Relaxed surfaces of NiCu2SnIn5 (P4/mbm)

Miller indices refer to the conventional cell with roughly a = 6.5 Å, c = 16.2 Å. A slab's termination, or an adsorbate's site, needn't be the most stable one. Unless it was free, the lattice is the bulk crystal's, which may come from another functional.

A (213) slab with CO2H added as an adsorbate (1 C, 32 Cu, 1 H, 80 In, 16 Ni, 2 O and 16 Sn atoms), relaxed in r2SCAN with the first 72 atoms held:
148
Lattice="14.566 0 0 -2.9132 18.4527 0 0 0 23.3791" pbc="T T F"
Sn 14.337 1.372 6.164
In 4.413 4.161 6.189
In 8.95 7.256 6.2
Cu 3.081 8.517 6.249
In -1.237 10.495 6.204
Cu 13.174 5.491 6.302
In 0.611 7.478 6.303
Cu 7.481 11.601 6.29
In 3.135 13.576 6.284
In 7.313 16.697 6.303
In 10.762 4.335 6.431
In 5.045 10.469 6.352
In 9.415 13.623 6.433
Cu 11.842 14.859 6.384
In -0.709 16.731 6.436
Sn 6.527 1.323 6.493
Ni 8.882 2.429 6.487
In 5.445 7.332 6.453
In 9.868 10.461 6.488
Ni 1.62 18.018 6.499
In -0.359 13.616 6.594
Sn 11.187 1.278 6.659
In 0.957 4.389 6.672
In 11.94 7.771 6.703
In 1.804 10.808 6.697
In 6.176 13.89 6.738
In 7.484 4.574 6.826
In 3.947 16.801 6.759
In 10.398 17.044 6.878
Sn 2.854 1.486 6.978
Cu 7.399 9.26 7.226
Cu 2.954 6.218 7.275
Cu 11.761 12.463 7.323
Cu 1.594 15.564 7.386
Ni 8.781 0.162 7.542
Ni 13.098 3.258 7.466
Ni 2.912 3.859 8.51
Cu 7.3 6.911 8.462
Cu 11.701 10.072 8.504
Ni 13.087 0.917 8.611
Cu 1.504 13.154 8.565
Cu 5.855 16.266 8.671
In 13.073 5.564 8.895
In 2.97 8.61 8.85
In 7.306 11.713 8.883
Sn 8.786 2.529 8.969
Sn 5.378 2.646 8.977
In -0.39 8.849 9.001
In 11.691 14.824 8.976
In 1.412 17.897 8.992
In 4.919 5.696 9.091
In 9.278 8.876 9.144
In 3.981 11.908 9.05
In 8.325 15.025 9.126
In -1.941 18.134 9.107
Sn 0.492 2.698 9.174
In 9.734 5.78 9.179
In -0.902 11.95 9.208
In 3.458 15.017 9.296
In 7.841 18.122 9.261
In 5.818 9.082 9.447
In 10.16 12.19 9.533
Sn 11.601 2.984 9.641
In 1.469 6.005 9.553
Cu 11.732 7.73 9.634
Cu 1.535 10.769 9.644
In -0.021 15.264 9.608
Ni 2.904 1.6 9.709
Cu 5.887 13.886 9.696
In 4.359 18.392 9.685
Ni 7.324 4.579 9.77
Cu 10.245 16.98 9.765
Ni 7.236 2.331 11.108
Ni 11.67 5.297 11.142
Cu 1.421 8.358 11.118
Sn 2.963 3.928 11.242
In 7.301 6.984 11.189
Cu 5.765 11.462 11.185
Cu 10.118 14.585 11.233
Cu -0.073 17.628 11.249
In 13.093 0.901 11.327
In 11.669 10.079 11.268
In 1.499 13.158 11.342
In 5.834 16.287 11.431
In 8.184 10.323 11.581
In 4.836 1.129 11.701
Sn -0.493 4.205 11.696
In 3.831 7.234 11.657
In -2.012 13.413 11.671
In 9.636 1.213 11.803
In -0.973 7.22 11.773
In 3.318 10.33 11.768
In 7.677 13.439 11.825
In 2.377 16.489 11.752
Sn 9.194 4.248 11.864
Sn 5.776 4.403 11.904
In -0.043 10.518 11.889
In -2.524 16.51 11.893
In 1.491 1.337 11.976
In 10.265 7.434 11.981
In 4.352 13.655 11.989
In 8.685 16.753 12.027
Cu 5.786 9.113 12.223
Ni 1.487 5.99 12.277
Cu 10.151 12.207 12.291
Cu 7.263 0.005 12.422
Ni 11.649 3.055 12.359
Cu -0.045 15.285 12.377
Ni 1.455 3.637 13.404
Ni 5.845 6.798 13.371
Cu 10.035 9.795 13.46
Cu -0.109 12.888 13.546
Cu 11.599 0.694 13.608
Cu 4.26 16.097 13.659
Sn 11.724 5.435 13.906
In 7.069 2.346 14.046
In 1.25 8.314 13.992
In 5.472 11.48 14.116
In 13.597 2.529 14.212
In 9.877 14.564 14.158
In -0.276 17.592 14.17
Sn 8.055 5.614 14.283
Sn 3.369 5.656 14.27
In 7.642 8.66 14.293
In 11.998 11.751 14.263
In 3.8 2.596 14.43
Ni 5.685 4.507 14.385
In 2.225 11.727 14.42
In 1.786 14.893 14.397
In 6.204 18.03 14.431
In 12.343 8.643 14.489
Cu -0.214 10.489 14.481
In 6.614 14.885 14.517
Cu 1.386 1.417 14.567
Ni 10.027 7.399 14.571
In 4.329 8.665 14.62
In 8.525 11.802 14.564
Cu 4.171 13.756 14.581
Cu 8.572 16.838 14.628
In 11.034 17.899 14.59
In 10.163 2.781 14.704
Sn 0.262 5.521 14.741
In -1.659 14.87 14.685
In 2.72 18.102 14.706
C 9.425 7.827 16.307
O 8.353 8.437 16.54
O 10.15 7.467 17.383
H 9.655 7.759 18.17

A (213) slab (32 Cu, 80 In, 16 Ni and 16 Sn atoms), relaxed in r2SCAN with the first 72 atoms held:
144
Lattice="14.566 0 0 -2.9132 18.4527 0 0 0 23.3791" pbc="T T F"
Sn 14.337 1.372 6.164
In 4.413 4.161 6.189
In 8.95 7.256 6.2
Cu 3.081 8.517 6.249
In -1.237 10.495 6.204
Cu 13.174 5.491 6.302
In 0.611 7.478 6.303
Cu 7.481 11.601 6.29
In 3.135 13.576 6.284
In 7.313 16.697 6.303
In 10.762 4.335 6.431
In 5.045 10.469 6.352
In 9.415 13.623 6.433
Cu 11.842 14.859 6.384
In -0.709 16.731 6.436
Sn 6.527 1.323 6.493
Ni 8.882 2.429 6.487
In 5.445 7.332 6.453
In 9.868 10.461 6.488
Ni 1.62 18.018 6.499
In -0.359 13.616 6.594
Sn 11.187 1.278 6.659
In 0.957 4.389 6.672
In 11.94 7.771 6.703
In 1.804 10.808 6.697
In 6.176 13.89 6.738
In 7.484 4.574 6.826
In 3.947 16.801 6.759
In 10.398 17.044 6.878
Sn 2.854 1.486 6.978
Cu 7.399 9.26 7.226
Cu 2.954 6.218 7.275
Cu 11.761 12.463 7.323
Cu 1.594 15.564 7.386
Ni 8.781 0.162 7.542
Ni 13.098 3.258 7.466
Ni 2.912 3.859 8.51
Cu 7.3 6.911 8.462
Cu 11.701 10.072 8.504
Ni 13.087 0.917 8.611
Cu 1.504 13.154 8.565
Cu 5.855 16.266 8.671
In 13.073 5.564 8.895
In 2.97 8.61 8.85
In 7.306 11.713 8.883
Sn 8.786 2.529 8.969
Sn 5.378 2.646 8.977
In -0.39 8.849 9.001
In 11.691 14.824 8.976
In 1.412 17.897 8.992
In 4.919 5.696 9.091
In 9.278 8.876 9.144
In 3.981 11.908 9.05
In 8.325 15.025 9.126
In -1.941 18.134 9.107
Sn 0.492 2.698 9.174
In 9.734 5.78 9.179
In -0.902 11.95 9.208
In 3.458 15.017 9.296
In 7.841 18.122 9.261
In 5.818 9.082 9.447
In 10.16 12.19 9.533
Sn 11.601 2.984 9.641
In 1.469 6.005 9.553
Cu 11.732 7.73 9.634
Cu 1.535 10.769 9.644
In -0.021 15.264 9.608
Ni 2.904 1.6 9.709
Cu 5.887 13.886 9.696
In 4.359 18.392 9.685
Ni 7.324 4.579 9.77
Cu 10.245 16.98 9.765
Ni 7.233 2.323 11.107
Cu 1.414 8.364 11.113
Sn 2.96 3.922 11.24
Ni 11.666 5.312 11.162
In 7.284 6.964 11.191
Cu 5.765 11.466 11.175
Cu 10.119 14.583 11.233
In 13.097 0.901 11.327
In 11.673 10.098 11.277
In 1.499 13.157 11.343
Cu -0.075 17.622 11.25
In 5.835 16.285 11.429
In 3.816 7.233 11.636
In 8.192 10.345 11.591
In 4.833 1.118 11.701
Sn -0.49 4.205 11.694
In -2.011 13.41 11.678
In 2.378 16.481 11.748
In 9.638 1.22 11.799
In -0.972 7.223 11.782
In 3.327 10.328 11.764
In 7.676 13.448 11.831
Sn 9.183 4.265 11.906
Sn 5.773 4.376 11.912
In 10.234 7.459 11.88
In -0.037 10.522 11.893
In -2.525 16.509 11.892
In 1.49 1.335 11.976
In 4.354 13.649 11.989
In 8.688 16.757 12.023
Cu 5.798 9.101 12.208
Ni 1.486 5.986 12.275
Cu 10.151 12.211 12.316
Cu 7.265 0 12.423
Ni 11.65 3.056 12.36
Cu -0.043 15.282 12.38
Ni 5.798 6.749 13.345
Ni 1.454 3.636 13.407
Cu 10.054 9.794 13.492
Cu 11.602 0.692 13.606
Cu -0.099 12.887 13.552
Cu 4.263 16.09 13.659
Sn 11.713 5.429 13.9
In 1.266 8.317 13.986
In 7.071 2.332 14.053
In 7.692 8.57 14.134
In 5.504 11.475 14.112
In 13.594 2.528 14.211
In 9.888 14.569 14.152
In -0.285 17.59 14.167
Sn 3.373 5.653 14.258
In 12.008 11.758 14.29
In 3.79 2.59 14.442
Ni 5.676 4.482 14.393
Sn 8.035 5.585 14.396
Ni 10.02 7.345 14.372
In 12.356 8.634 14.423
In 2.245 11.729 14.414
In 1.794 14.888 14.402
In 6.209 18.025 14.425
Cu -0.194 10.495 14.484
In 6.621 14.882 14.513
Cu 1.381 1.415 14.568
In 4.36 8.668 14.597
In 8.53 11.805 14.602
Cu 4.184 13.746 14.582
Cu 8.576 16.836 14.625
In 11.034 17.896 14.581
In 10.161 2.76 14.707
Sn 0.249 5.526 14.726
In -1.644 14.865 14.695
In 2.71 18.094 14.694

A (213) slab with CO2H added as an adsorbate (1 C, 32 Cu, 1 H, 80 In, 16 Ni, 2 O and 16 Sn atoms), relaxed in r2SCAN with the first 72 atoms held:
148
Lattice="14.566 0 0 -2.9132 18.4527 0 0 0 23.3791" pbc="T T F"
Sn 14.337 1.372 6.164
In 4.413 4.161 6.189
In 8.95 7.256 6.2
Cu 3.081 8.517 6.249
In -1.237 10.495 6.204
Cu 13.174 5.491 6.302
In 0.611 7.478 6.303
Cu 7.481 11.601 6.29
In 3.135 13.576 6.284
In 7.313 16.697 6.303
In 10.762 4.335 6.431
In 5.045 10.469 6.352
In 9.415 13.623 6.433
Cu 11.842 14.859 6.384
In -0.709 16.731 6.436
Sn 6.527 1.323 6.493
Ni 8.882 2.429 6.487
In 5.445 7.332 6.453
In 9.868 10.461 6.488
Ni 1.62 18.018 6.499
In -0.359 13.616 6.594
Sn 11.187 1.278 6.659
In 0.957 4.389 6.672
In 11.94 7.771 6.703
In 1.804 10.808 6.697
In 6.176 13.89 6.738
In 7.484 4.574 6.826
In 3.947 16.801 6.759
In 10.398 17.044 6.878
Sn 2.854 1.486 6.978
Cu 7.399 9.26 7.226
Cu 2.954 6.218 7.275
Cu 11.761 12.463 7.323
Cu 1.594 15.564 7.386
Ni 8.781 0.162 7.542
Ni 13.098 3.258 7.466
Ni 2.912 3.859 8.51
Cu 7.3 6.911 8.462
Cu 11.701 10.072 8.504
Ni 13.087 0.917 8.611
Cu 1.504 13.154 8.565
Cu 5.855 16.266 8.671
In 13.073 5.564 8.895
In 2.97 8.61 8.85
In 7.306 11.713 8.883
Sn 8.786 2.529 8.969
Sn 5.378 2.646 8.977
In -0.39 8.849 9.001
In 11.691 14.824 8.976
In 1.412 17.897 8.992
In 4.919 5.696 9.091
In 9.278 8.876 9.144
In 3.981 11.908 9.05
In 8.325 15.025 9.126
In -1.941 18.134 9.107
Sn 0.492 2.698 9.174
In 9.734 5.78 9.179
In -0.902 11.95 9.208
In 3.458 15.017 9.296
In 7.841 18.122 9.261
In 5.818 9.082 9.447
In 10.16 12.19 9.533
Sn 11.601 2.984 9.641
In 1.469 6.005 9.553
Cu 11.732 7.73 9.634
Cu 1.535 10.769 9.644
In -0.021 15.264 9.608
Ni 2.904 1.6 9.709
Cu 5.887 13.886 9.696
In 4.359 18.392 9.685
Ni 7.324 4.579 9.77
Cu 10.245 16.98 9.765
Ni 7.223 2.326 11.112
Cu 1.415 8.369 11.114
Sn 2.958 3.918 11.223
Ni 11.672 5.313 11.162
In 7.288 6.972 11.188
Cu 5.766 11.472 11.173
Cu 10.107 14.58 11.233
Cu -0.096 17.636 11.225
In 13.158 0.914 11.325
In 11.674 10.093 11.276
In 1.49 13.151 11.343
In 5.816 16.288 11.438
In 3.821 7.249 11.624
In 8.195 10.352 11.591
In 4.833 1.125 11.685
Sn -0.475 4.202 11.693
In -2.023 13.398 11.677
In 2.355 16.482 11.736
In 9.639 1.216 11.784
In -0.97 7.222 11.782
In 3.328 10.337 11.763
In 7.668 13.454 11.835
Sn 9.183 4.264 11.891
Sn 5.768 4.387 11.897
In 10.234 7.46 11.878
In -0.041 10.517 11.895
In -2.53 16.49 11.86
In 4.343 13.651 11.988
In 8.678 16.769 12.006
In 1.551 1.336 12.135
Cu 5.8 9.116 12.21
Ni 1.489 5.996 12.263
Cu 10.146 12.212 12.321
Cu 7.253 0.015 12.43
Ni 11.649 3.056 12.353
Cu -0.061 15.267 12.366
Ni 5.801 6.774 13.339
Ni 1.51 3.664 13.419
Cu 10.06 9.793 13.493
Cu -0.107 12.875 13.549
Cu 11.599 0.698 13.588
Cu 4.227 16.12 13.664
Sn 11.714 5.425 13.892
In 1.267 8.309 13.991
In 7.053 2.347 14.052
In 7.697 8.582 14.136
In 5.507 11.498 14.119
In -0.35 17.538 14.116
In 13.609 2.52 14.192
Sn 3.382 5.627 14.21
In 9.855 14.568 14.152
In 12.01 11.735 14.285
Ni 5.713 4.524 14.375
Sn 8.057 5.603 14.373
Ni 10.029 7.348 14.37
In 12.366 8.624 14.42
In 2.245 11.732 14.419
In 1.771 14.887 14.39
In 6.188 18.048 14.424
Cu -0.187 10.489 14.487
In 6.585 14.896 14.509
In 11.003 17.874 14.51
In 3.846 2.617 14.594
In 4.352 8.677 14.591
In 8.534 11.801 14.609
Cu 4.162 13.762 14.577
Cu 8.535 16.833 14.604
In 2.621 18.128 14.644
In 10.146 2.763 14.689
Sn 0.237 5.518 14.714
In -1.675 14.835 14.691
Cu 1.398 1.446 14.756
O 1.583 1.454 16.723
O 3.641 2.376 16.814
C 2.592 1.902 17.321
H 2.556 1.873 18.422

A (213) slab with CO2H added as an adsorbate (1 C, 32 Cu, 1 H, 80 In, 16 Ni, 2 O and 16 Sn atoms), relaxed in r2SCAN with the first 72 atoms held:
148
Lattice="14.566 0 0 -2.9132 18.4527 0 0 0 23.3791" pbc="T T F"
Sn 14.337 1.372 6.164
In 4.413 4.161 6.189
In 8.95 7.256 6.2
Cu 3.081 8.517 6.249
In -1.237 10.495 6.204
Cu 13.174 5.491 6.302
In 0.611 7.478 6.303
Cu 7.481 11.601 6.29
In 3.135 13.576 6.284
In 7.313 16.697 6.303
In 10.762 4.335 6.431
In 5.045 10.469 6.352
In 9.415 13.623 6.433
Cu 11.842 14.859 6.384
In -0.709 16.731 6.436
Sn 6.527 1.323 6.493
Ni 8.882 2.429 6.487
In 5.445 7.332 6.453
In 9.868 10.461 6.488
Ni 1.62 18.018 6.499
In -0.359 13.616 6.594
Sn 11.187 1.278 6.659
In 0.957 4.389 6.672
In 11.94 7.771 6.703
In 1.804 10.808 6.697
In 6.176 13.89 6.738
In 7.484 4.574 6.826
In 3.947 16.801 6.759
In 10.398 17.044 6.878
Sn 2.854 1.486 6.978
Cu 7.399 9.26 7.226
Cu 2.954 6.218 7.275
Cu 11.761 12.463 7.323
Cu 1.594 15.564 7.386
Ni 8.781 0.162 7.542
Ni 13.098 3.258 7.466
Ni 2.912 3.859 8.51
Cu 7.3 6.911 8.462
Cu 11.701 10.072 8.504
Ni 13.087 0.917 8.611
Cu 1.504 13.154 8.565
Cu 5.855 16.266 8.671
In 13.073 5.564 8.895
In 2.97 8.61 8.85
In 7.306 11.713 8.883
Sn 8.786 2.529 8.969
Sn 5.378 2.646 8.977
In -0.39 8.849 9.001
In 11.691 14.824 8.976
In 1.412 17.897 8.992
In 4.919 5.696 9.091
In 9.278 8.876 9.144
In 3.981 11.908 9.05
In 8.325 15.025 9.126
In -1.941 18.134 9.107
Sn 0.492 2.698 9.174
In 9.734 5.78 9.179
In -0.902 11.95 9.208
In 3.458 15.017 9.296
In 7.841 18.122 9.261
In 5.818 9.082 9.447
In 10.16 12.19 9.533
Sn 11.601 2.984 9.641
In 1.469 6.005 9.553
Cu 11.732 7.73 9.634
Cu 1.535 10.769 9.644
In -0.021 15.264 9.608
Ni 2.904 1.6 9.709
Cu 5.887 13.886 9.696
In 4.359 18.392 9.685
Ni 7.324 4.579 9.77
Cu 10.245 16.98 9.765
Ni 7.228 2.326 11.1
Cu 1.413 8.363 11.122
Sn 2.96 3.926 11.244
Ni 11.666 5.318 11.157
In 7.312 6.971 11.182
In 11.667 10.077 11.246
Cu 5.776 11.463 11.173
Cu 10.122 14.578 11.235
In 13.091 0.899 11.329
In 1.499 13.156 11.339
Cu -0.071 17.622 11.252
In 5.838 16.286 11.428
In 3.818 7.23 11.644
In 8.215 10.339 11.59
In 4.832 1.121 11.7
Sn -0.494 4.207 11.692
In -2.002 13.418 11.67
In 2.382 16.486 11.749
In 9.631 1.223 11.802
In -0.972 7.222 11.786
In 3.332 10.325 11.76
In 7.684 13.441 11.83
Sn 9.189 4.266 11.874
Sn 5.777 4.39 11.904
In -0.05 10.52 11.876
In -2.522 16.51 11.891
In 1.492 1.332 11.976
In 10.28 7.447 12.013
In 4.353 13.647 11.986
In 8.688 16.754 12.024
Cu 5.809 9.102 12.204
Ni 1.481 5.987 12.285
Cu 10.168 12.206 12.319
Cu 7.263 0.003 12.418
Ni 11.645 3.057 12.351
Cu -0.04 15.285 12.387
Ni 5.817 6.754 13.334
Ni 1.445 3.631 13.402
Cu 10.125 9.796 13.513
Cu -0.087 12.891 13.548
Cu 11.59 0.704 13.611
Cu 4.269 16.093 13.654
Sn 11.738 5.423 13.89
In 7.054 2.328 14.044
In 1.267 8.303 13.991
In 7.72 8.57 14.118
In 5.507 11.473 14.103
In 13.591 2.527 14.206
In 12.06 11.696 14.233
In 9.868 14.56 14.157
In -0.28 17.586 14.173
Sn 8.029 5.568 14.343
Sn 3.37 5.665 14.276
In 3.777 2.591 14.442
Ni 5.661 4.479 14.384
In 2.272 11.741 14.416
In 1.803 14.891 14.396
In 6.201 18.033 14.428
Cu -0.132 10.498 14.471
In 6.624 14.889 14.511
Cu 1.375 1.409 14.566
Ni 10.062 7.376 14.559
In 12.435 8.625 14.621
In 4.369 8.668 14.594
In 8.54 11.775 14.585
Cu 4.195 13.75 14.577
Cu 8.569 16.844 14.624
In 11.027 17.898 14.577
In 10.148 2.795 14.702
In -1.666 14.853 14.681
In 2.723 18.087 14.711
Sn 0.266 5.515 14.758
O 10.152 7.395 16.513
O 12.204 8.289 16.812
C 11.116 7.793 17.211
H 10.999 7.694 18.301

A (103) slab (24 Cu, 60 In, 12 Ni and 12 Sn atoms), relaxed in r2SCAN:
108
Lattice="6.5141 0 0 0 25.417 0 0 0 25.4868" pbc="T T F"
In 1.409 6.663 6.971
In 4.629 11.038 7.011
In 4.66 2.255 7.063
In 1.368 15.26 7.201
In 1.393 23.25 7.226
Sn 4.536 19.327 7.438
Cu 6.495 4.364 7.628
In 4.459 6.136 7.63
Cu 3.246 8.742 7.595
In 1.229 10.479 7.577
In 1.216 1.772 7.704
Cu 6.481 12.996 7.719
In 4.466 14.685 7.739
Cu 3.219 25.365 7.738
In 4.503 22.84 7.815
Sn 1.208 18.719 7.917
Ni 3.216 17.09 7.968
Ni 6.459 21.074 7.97
In 2.308 4.354 9.019
In 5.571 8.691 8.996
In 5.535 0.035 9.169
In 2.172 12.905 9.262
Sn 5.507 17.059 9.34
In 2.206 21.179 9.398
Cu 0.023 6.145 9.542
Cu 3.274 1.818 9.636
Cu 3.257 10.425 9.625
In 2.155 7.849 9.84
Cu 6.503 22.937 9.803
In 5.416 3.54 9.9
In 5.338 12.148 9.943
Ni 6.512 14.635 9.866
Ni 3.236 18.757 9.892
In 2.129 24.662 10.042
Sn 2.16 16.221 10.137
In 5.357 20.426 10.22
In 4.301 6.181 11.125
In 1.045 1.892 11.254
In 1.088 10.405 11.267
Sn 4.302 14.628 11.411
In 4.274 23.075 11.438
In 1.092 18.75 11.52
Cu 3.247 3.582 11.597
Cu 6.512 7.865 11.568
Ni 3.245 12.102 11.737
Cu 6.492 24.74 11.745
Ni 6.51 16.249 11.844
In 1.11 5.269 11.858
In 4.408 9.574 11.892
Cu 3.213 20.481 11.91
In 4.34 0.993 12.015
Sn 1.064 13.704 12.103
In 4.378 17.926 12.164
In 1.044 22.163 12.227
In 5.47 3.628 13.26
In 2.136 7.866 13.323
Sn 5.45 12.088 13.384
In 2.174 24.798 13.472
Cu 3.301 5.31 13.577
Ni 0.004 9.542 13.643
In 2.106 16.217 13.595
In 5.404 20.523 13.628
Cu 0.022 1.051 13.742
Ni 3.269 13.689 13.75
Cu 0.002 17.927 13.919
Cu 3.267 22.209 13.89
In 2.24 2.716 14.048
In 5.422 7.042 13.967
Sn 2.212 11.164 14.076
In 5.426 15.386 14.219
In 5.47 23.9 14.232
In 2.213 19.611 14.362
In 1.157 5.366 15.267
In 4.385 1.13 15.445
Sn 4.354 9.57 15.35
In 1.176 13.644 15.544
Ni 3.278 7.034 15.595
Ni 0.002 11.157 15.621
In 4.359 17.943 15.647
In 1.098 22.252 15.587
Cu 0.011 2.855 15.684
Cu 3.258 15.367 15.862
Cu 6.491 19.647 15.945
Cu 3.24 23.974 15.851
In 4.308 4.613 16.089
Sn 1.008 8.733 16.146
In 4.342 12.886 16.225
In 0.979 0.339 16.318
In 0.943 17.101 16.491
In 4.206 21.437 16.468
Ni 0.056 4.717 17.516
Ni 3.299 8.702 17.518
Sn 5.306 7.072 17.57
Cu 3.295 0.427 17.748
In 2.011 2.951 17.672
In 2.048 11.107 17.748
Cu 0.033 12.795 17.768
In 5.298 24.02 17.783
In 5.285 15.313 17.91
Cu 3.268 17.049 17.892
In 2.055 19.655 17.857
Cu 0.019 21.427 17.859
Sn 1.978 6.465 18.049
In 5.121 2.542 18.261
In 5.147 10.532 18.286
In 1.854 23.536 18.424
In 1.885 14.753 18.476
In 5.105 19.129 18.516

A (103) slab with CO2H added as an adsorbate (1 C, 24 Cu, 1 H, 60 In, 12 Ni, 2 O and 12 Sn atoms), relaxed in r2SCAN with the first 54 atoms held:
112
Lattice="6.5141 0 0 0 25.417 0 0 0 25.4868" pbc="T T F"
In 1.409 6.663 5.721
In 4.66 2.255 5.813
In 4.629 11.038 5.761
In 1.368 15.26 5.951
In 1.393 23.25 5.976
Sn 4.536 19.327 6.188
Cu 3.246 8.742 6.345
In 1.229 10.479 6.327
Cu 6.495 4.364 6.378
In 4.459 6.136 6.38
In 1.216 1.772 6.454
Cu 6.481 12.996 6.469
In 4.466 14.685 6.489
Cu 3.219 25.365 6.488
In 4.503 22.84 6.565
Ni 3.216 17.09 6.718
Sn 1.208 18.719 6.667
Ni 6.459 21.074 6.72
In 5.571 8.691 7.746
In 2.308 4.354 7.769
In 5.535 0.035 7.919
In 2.172 12.905 8.012
Sn 5.507 17.059 8.09
In 2.206 21.179 8.148
Cu 0.023 6.145 8.292
Cu 3.274 1.818 8.386
Cu 3.257 10.425 8.375
In 2.155 7.849 8.59
Ni 6.512 14.635 8.616
Ni 3.236 18.757 8.642
Cu 6.503 22.937 8.553
In 5.416 3.54 8.65
In 5.338 12.148 8.693
In 2.129 24.662 8.792
Sn 2.16 16.221 8.887
In 5.357 20.426 8.97
In 4.301 6.181 9.875
In 1.045 1.892 10.004
In 1.088 10.405 10.017
Sn 4.302 14.628 10.161
In 4.274 23.075 10.188
Cu 3.247 3.582 10.347
Cu 6.512 7.865 10.318
In 1.092 18.75 10.27
Ni 3.245 12.102 10.487
Cu 6.492 24.74 10.495
In 1.11 5.269 10.608
In 4.408 9.574 10.642
Ni 6.51 16.249 10.594
Cu 3.213 20.481 10.66
In 4.34 0.993 10.765
Sn 1.064 13.704 10.853
In 4.378 17.926 10.914
In 1.044 22.163 10.977
In 5.432 3.639 12.082
In 2.116 7.876 12.084
Sn 5.457 12.095 12.117
In 2.17 24.769 12.205
In 2.134 16.212 12.329
Cu 3.283 5.348 12.392
Ni 0.02 9.594 12.378
In 5.442 20.467 12.367
Ni 3.291 13.7 12.5
Cu 0.035 1.054 12.551
Cu 3.311 22.146 12.614
In 5.436 7.078 12.72
Cu 0.027 17.905 12.657
Sn 2.229 11.185 12.829
In 2.16 2.813 12.853
In 5.45 15.393 12.97
In 5.55 23.835 12.978
In 2.264 19.546 13.114
In 4.269 1.013 14.019
In 1.142 5.474 14.138
Sn 4.395 9.62 14.111
In 1.216 13.666 14.309
In 1.139 22.159 14.308
Ni 3.306 7.151 14.367
Ni 0.028 11.215 14.364
In 4.429 17.909 14.447
Cu 3.317 23.791 14.542
Cu 6.421 2.879 14.589
Cu 3.294 15.395 14.624
Cu 0.053 19.575 14.68
In 4.382 4.755 14.915
Sn 1.045 8.825 14.898
In 4.416 12.952 14.955
In 1.017 0.406 15.165
In 1.008 17.047 15.244
In 4.269 21.243 15.209
Ni 3.323 8.889 16.314
Cu 3.382 0.03 16.391
In 1.954 3.212 16.363
Sn 5.299 7.252 16.383
In 5.493 23.815 16.407
Ni 0.064 4.948 16.525
In 2.051 11.196 16.584
Cu 0.062 12.867 16.561
Cu 0.111 21.27 16.597
Cu 3.322 17.023 16.7
In 2.153 19.552 16.678
In 4.759 2.262 16.775
In 5.338 15.326 16.769
Sn 2.039 6.701 16.875
In 5.2 10.623 17.064
In 1.978 23.287 17.182
In 1.992 14.702 17.29
In 5.275 18.958 17.363
C 6.169 4.355 18.264
O 5.481 3.337 18.573
O 0.085 5.062 19.322
H 6.265 4.619 20.123

A (103) slab with CO2H added as an adsorbate (1 C, 24 Cu, 1 H, 60 In, 12 Ni, 2 O and 12 Sn atoms), relaxed in r2SCAN with the first 54 atoms held:
112
Lattice="6.5141 0 0 0 25.417 0 0 0 25.4868" pbc="T T F"
In 1.409 6.663 5.721
In 4.66 2.255 5.813
In 4.629 11.038 5.761
In 1.368 15.26 5.951
In 1.393 23.25 5.976
Sn 4.536 19.327 6.188
Cu 3.246 8.742 6.345
In 1.229 10.479 6.327
Cu 6.495 4.364 6.378
In 4.459 6.136 6.38
In 1.216 1.772 6.454
Cu 6.481 12.996 6.469
In 4.466 14.685 6.489
Cu 3.219 25.365 6.488
In 4.503 22.84 6.565
Ni 3.216 17.09 6.718
Sn 1.208 18.719 6.667
Ni 6.459 21.074 6.72
In 5.571 8.691 7.746
In 2.308 4.354 7.769
In 5.535 0.035 7.919
In 2.172 12.905 8.012
Sn 5.507 17.059 8.09
In 2.206 21.179 8.148
Cu 0.023 6.145 8.292
Cu 3.274 1.818 8.386
Cu 3.257 10.425 8.375
In 2.155 7.849 8.59
Ni 6.512 14.635 8.616
Ni 3.236 18.757 8.642
Cu 6.503 22.937 8.553
In 5.416 3.54 8.65
In 5.338 12.148 8.693
In 2.129 24.662 8.792
Sn 2.16 16.221 8.887
In 5.357 20.426 8.97
In 4.301 6.181 9.875
In 1.045 1.892 10.004
In 1.088 10.405 10.017
Sn 4.302 14.628 10.161
In 4.274 23.075 10.188
Cu 3.247 3.582 10.347
Cu 6.512 7.865 10.318
In 1.092 18.75 10.27
Ni 3.245 12.102 10.487
Cu 6.492 24.74 10.495
In 1.11 5.269 10.608
In 4.408 9.574 10.642
Ni 6.51 16.249 10.594
Cu 3.213 20.481 10.66
In 4.34 0.993 10.765
Sn 1.064 13.704 10.853
In 4.378 17.926 10.914
In 1.044 22.163 10.977
In 5.479 3.632 11.997
In 2.144 7.869 12.075
Sn 5.461 12.072 12.127
In 2.204 24.796 12.192
Cu 3.339 5.342 12.33
In 2.08 16.192 12.326
Ni 0.018 9.549 12.374
In 5.382 20.53 12.449
Cu 0.072 1.076 12.462
Ni 3.284 13.67 12.496
In 5.46 7.056 12.732
Cu 6.507 17.936 12.719
Cu 3.265 22.234 12.695
In 2.281 2.757 12.793
Sn 2.22 11.142 12.831
In 5.48 15.327 12.981
In 5.536 23.894 12.989
In 2.103 19.721 13.109
In 1.219 5.402 14.052
Sn 4.38 9.566 14.121
In 4.171 17.86 14.143
In 4.475 1.187 14.173
In 1.181 13.596 14.301
Cu 0.073 2.916 14.42
Ni 3.318 7.065 14.358
Ni 0.018 11.137 14.368
In 1.168 22.322 14.494
Cu 3.279 15.277 14.574
Cu 3.319 24.05 14.602
In 4.366 4.655 14.843
Cu 6.433 19.633 14.824
Sn 1.038 8.727 14.911
In 1.088 0.424 15.001
In 4.363 12.823 14.963
In 0.872 17.033 15.246
In 4.358 21.506 15.303
Ni 0.101 4.757 16.293
Ni 3.32 8.709 16.3
Sn 5.342 7.101 16.364
In 2.164 19.65 16.425
Cu 3.389 0.598 16.494
In 2.052 3.022 16.459
Cu 0.037 12.741 16.541
Cu 3.195 16.869 16.539
In 5.393 24.163 16.499
In 2.059 11.083 16.564
In 5.273 15.216 16.691
Cu 0.194 21.566 16.812
Sn 2.01 6.491 16.859
In 5.213 2.6 17.033
In 5.048 18.663 16.987
In 5.181 10.487 17.078
In 1.975 23.808 17.206
In 1.906 14.62 17.269
C 6.326 20.802 18.566
O 5.731 19.717 18.786
H 0.617 22.246 19.441
O 0.163 21.428 19.694
